Relaxed surfaces of MnAl (P4/mmm)

Miller indices refer to the conventional cell with roughly a = 2.7 Å, c = 3.5 Å. A slab's termination, or an adsorbate's site, needn't be the most stable one. Unless it was free, the lattice is the bulk crystal's, which may come from another functional.

A (001) slab (4 Al and 4 Mn atoms, net moment 1.2 μB), relaxed in RPBE with the first 4 atoms held:
8
Lattice="2.8017 0 0 0 2.8017 0 0 0 26.4599" pbc="T T F"
Al 1.401 1.401 5.916
Mn 0 0 7.6
Al 1.401 1.401 9.37
Mn 0 0 11.11
Al 1.401 1.401 12.847
Mn 0 0 14.575
Al 1.401 1.401 16.325
Mn 0 0 18.12

A (001) slab with H added as an adsorbate (20 Al, 1 H and 20 Mn atoms, net moment 5 μB), relaxed in RPBE with the first 20 atoms held:
41
Lattice="2.8017 5.6035 0 -5.6035 2.8017 0 0 0 26.4599" pbc="T T F"
Al -1.401 1.401 5.916
Al -4.203 4.203 5.916
Al -1.401 4.203 5.916
Al 1.401 4.203 5.916
Al -1.401 7.004 5.916
Mn 0 0 7.6
Mn -2.802 2.802 7.6
Mn 0 2.802 7.6
Mn -2.802 5.603 7.6
Mn 0 5.603 7.6
Al -1.401 1.401 9.37
Al -4.203 4.203 9.37
Al -1.401 4.203 9.37
Al 1.401 4.203 9.37
Al -1.401 7.004 9.37
Mn 0 0 11.11
Mn -2.802 2.802 11.11
Mn 0 2.802 11.11
Mn -2.802 5.603 11.11
Mn 0 5.603 11.11
Al -1.4 1.4 12.847
Al -4.204 4.203 12.847
Al -1.4 4.203 12.843
Al 1.401 4.203 12.842
Al -1.402 7.004 12.843
Mn -2.802 2.802 14.567
Mn 0.004 2.808 14.586
Mn -2.797 5.602 14.572
Mn -0.005 5.605 14.572
Mn 2.798 5.597 14.586
Al -1.417 1.399 16.309
Al -4.187 4.205 16.309
Al -1.395 4.201 16.343
Al -1.406 7.006 16.343
Al 1.401 4.203 16.352
Mn 0.001 0.065 18.099
Mn -0.001 2.737 18.099
Mn -2.802 2.802 18.124
Mn -2.804 5.618 18.132
Mn 0.002 5.589 18.132
H -0.002 1.401 19.252

A (001) slab with H added as an adsorbate (20 Al, 1 H and 20 Mn atoms, net moment 7.2 μB), relaxed in RPBE with the first 20 atoms held:
41
Lattice="2.8017 5.6035 0 -5.6035 2.8017 0 0 0 26.4599" pbc="T T F"
Mn 0 0 5.827
Mn -2.802 2.802 5.827
Mn 0 2.802 5.827
Mn -2.802 5.603 5.827
Mn 0 5.603 5.827
Al -1.401 1.401 7.619
Al -4.203 4.203 7.619
Al -1.401 4.203 7.619
Al 1.401 4.203 7.619
Al -1.401 7.004 7.619
Mn 0 0 9.37
Mn -2.802 2.802 9.37
Mn 0 2.802 9.37
Mn -2.802 5.603 9.37
Mn 0 5.603 9.37
Al -1.401 1.401 11.11
Al -4.203 4.203 11.11
Al -1.401 4.203 11.11
Al 1.401 4.203 11.11
Al -1.401 7.004 11.11
Mn -2.801 2.801 12.853
Mn 0 2.803 12.853
Mn -2.801 5.604 12.853
Mn 0 5.603 12.865
Mn 2.801 5.603 12.853
Al -1.401 1.413 14.597
Al -4.202 4.203 14.573
Al -1.401 4.191 14.597
Al 1.413 4.203 14.597
Al -1.413 7.004 14.597
Mn 0 5.604 16.279
Mn -5.578 2.836 16.362
Mn -2.836 2.827 16.362
Mn 0.035 2.777 16.362
Mn -2.827 5.568 16.362
Al -1.446 1.41 17.948
Al -1.355 4.193 17.948
Al 1.41 4.248 17.948
Al -1.41 6.959 17.949
Al -4.202 4.203 18.166
H -4.204 4.202 19.781

A (001) slab with N added as an adsorbate (20 Al, 20 Mn and 1 N atoms, net moment 3.7 μB), relaxed in RPBE with the first 20 atoms held:
41
Lattice="2.8017 5.6035 0 -5.6035 2.8017 0 0 0 26.4599" pbc="T T F"
Al -1.401 1.401 5.916
Al -4.203 4.203 5.916
Al -1.401 4.203 5.916
Al 1.401 4.203 5.916
Al -1.401 7.004 5.916
Mn 0 0 7.6
Mn -2.802 2.802 7.6
Mn 0 2.802 7.6
Mn -2.802 5.603 7.6
Mn 0 5.603 7.6
Al -1.401 1.401 9.37
Al -4.203 4.203 9.37
Al -1.401 4.203 9.37
Al 1.401 4.203 9.37
Al -1.401 7.004 9.37
Mn 0 0 11.11
Mn -2.802 2.802 11.11
Mn 0 2.802 11.11
Mn -2.802 5.603 11.11
Mn 0 5.603 11.11
Al -1.402 1.399 12.847
Al -1.4 4.205 12.847
Al 1.399 4.204 12.847
Al -1.399 7.003 12.847
Al -4.203 4.203 12.853
Mn -2.793 2.794 14.582
Mn -0.009 2.81 14.582
Mn -2.794 5.613 14.582
Mn 0 5.604 14.595
Mn 2.794 5.595 14.582
Al -4.203 4.204 16.267
Al -1.414 1.405 16.372
Al -1.388 4.2 16.372
Al 1.404 4.216 16.372
Al -1.404 6.992 16.372
Mn -5.563 2.818 18.142
Mn -2.818 2.843 18.142
Mn 0.015 2.762 18.142
Mn -2.842 5.589 18.142
Mn 0 5.604 18.19
N -4.203 4.205 18.491

A (001) slab (20 Al and 20 Mn atoms, net moment 5.8 μB), relaxed in RPBE with the first 20 atoms held:
40
Lattice="2.8017 5.6035 0 -5.6035 2.8017 0 0 0 26.4599" pbc="T T F"
Al -1.401 1.401 5.916
Al -4.203 4.203 5.916
Al -1.401 4.203 5.916
Al 1.401 4.203 5.916
Al -1.401 7.004 5.916
Mn 0 0 7.6
Mn -2.802 2.802 7.6
Mn 0 2.802 7.6
Mn -2.802 5.603 7.6
Mn 0 5.603 7.6
Al -1.401 1.401 9.37
Al -4.203 4.203 9.37
Al -1.401 4.203 9.37
Al 1.401 4.203 9.37
Al -1.401 7.004 9.37
Mn 0 0 11.11
Mn -2.802 2.802 11.11
Mn 0 2.802 11.11
Mn -2.802 5.603 11.11
Mn 0 5.603 11.11
Al -1.401 1.401 12.845
Al -4.203 4.203 12.846
Al -1.401 4.203 12.845
Al 1.401 4.203 12.845
Al -1.401 7.005 12.845
Mn -0.001 0 14.577
Mn -2.802 2.802 14.577
Mn -0.001 2.803 14.577
Mn -2.801 5.604 14.577
Mn 0 5.604 14.576
Al -1.401 1.401 16.33
Al -4.203 4.204 16.33
Al -1.401 4.203 16.331
Al 1.401 4.203 16.331
Al -1.401 7.004 16.33
Mn 0 0.001 18.123
Mn -2.802 2.802 18.123
Mn -0.001 2.803 18.123
Mn -2.801 5.605 18.124
Mn 0 5.604 18.127
